Relaxed crystal structures

Mn3O4(OH)2 (C2/m), relaxed in r2SCAN+U+rVV10:
{"group": "C2/m", "cell": {"a": 14.784, "b": 2.872, "c": 4.573, "beta": 90.85}, "sites": [["Mn", "2a", 0, 0, 0], ["Mn", "4i", 0.3555, 0, 0.5262], ["O", "4i", 0.1134, 0, 0.2184], ["O", "4i", 0.204, 0, 0.7031], ["O", "4i", 0.4566, 0, 0.2247], ["H", "4i", 0.1806, 0, 0.9051]]}

SrMn2O4 (Ama2), relaxed in PBEsol:
{"group": "Ama2", "cell": {"a": 9.681, "b": 10.126, "c": 3.29}, "sites": [["Mn", "8c", 0.0686, 0.1451, 0], ["Sr", "4b", 0.25, 0.9048, 0.4866], ["O", "4a", 0, 0, 0.302], ["O", "4b", 0.25, 0.0833, 0.9814], ["O", "8c", 0.102, 0.2664, 0.5285]]}

RbMn(OH)4 (P-1), relaxed in r2SCAN+U+rVV10:
{"group": "P-1", "cell": {"a": 3.289, "b": 5.082, "c": 6.963, "alpha": 104.45, "beta": 90.99, "gamma": 83.73}, "sites": [["Mn", "1a", 0, 0, 0], ["Rb", "1f", 0.5, 0, 0.5], ["O", "2i", 0.3851, 0.2115, 0.1672], ["O", "2i", 0.0451, 0.7468, 0.1687], ["H", "2i", 0.3122, 0.4043, 0.1713], ["H", "2i", 0.8171, 0.641, 0.1289]]}

CaMn2O4 (C2221), relaxed in r2SCAN+U+rVV10:
{"group": "C222_1", "cell": {"a": 3.119, "b": 10.006, "c": 9.625}, "sites": [["Mn", "8c", 0.0135, 0.1394, 0.0685], ["Ca", "4b", 0, 0.3996, 0.25], ["O", "4a", 0.4149, 0, 0], ["O", "4b", 0, 0.0659, 0.25], ["O", "8c", 0.546, 0.2736, 0.1074]]}

MnAsO4·H2O (C2/c), relaxed in PBEsol:
{"group": "C2/c", "cell": {"a": 6.887, "b": 7.945, "c": 8.131, "beta": 121.2}, "sites": [["Mn", "4b", 0, 0.5, 0], ["As", "4e", 0, 0.186, 0.25], ["O", "8f", 0.203, 0.0641, 0.4263], ["O", "8f", 0.1268, 0.304, 0.1558], ["O", "4e", 0, 0.6383, 0.25], ["H", "8f", 0.1366, 0.7142, 0.2992]]}

SrMn2O4 (P2/c), relaxed in r2SCAN+U+rVV10:
{"group": "P2/c", "cell": {"a": 6.819, "b": 5.642, "c": 5.672, "beta": 122.02}, "sites": [["Mn", "2e", 0, 0.1363, 0.25], ["Mn", "2e", 0, 0.6334, 0.25], ["Sr", "2f", 0.5, 0.1955, 0.25], ["O", "4g", 0.1956, 0.1121, 0.7531], ["O", "4g", 0.1836, 0.6142, 0.7392]]}
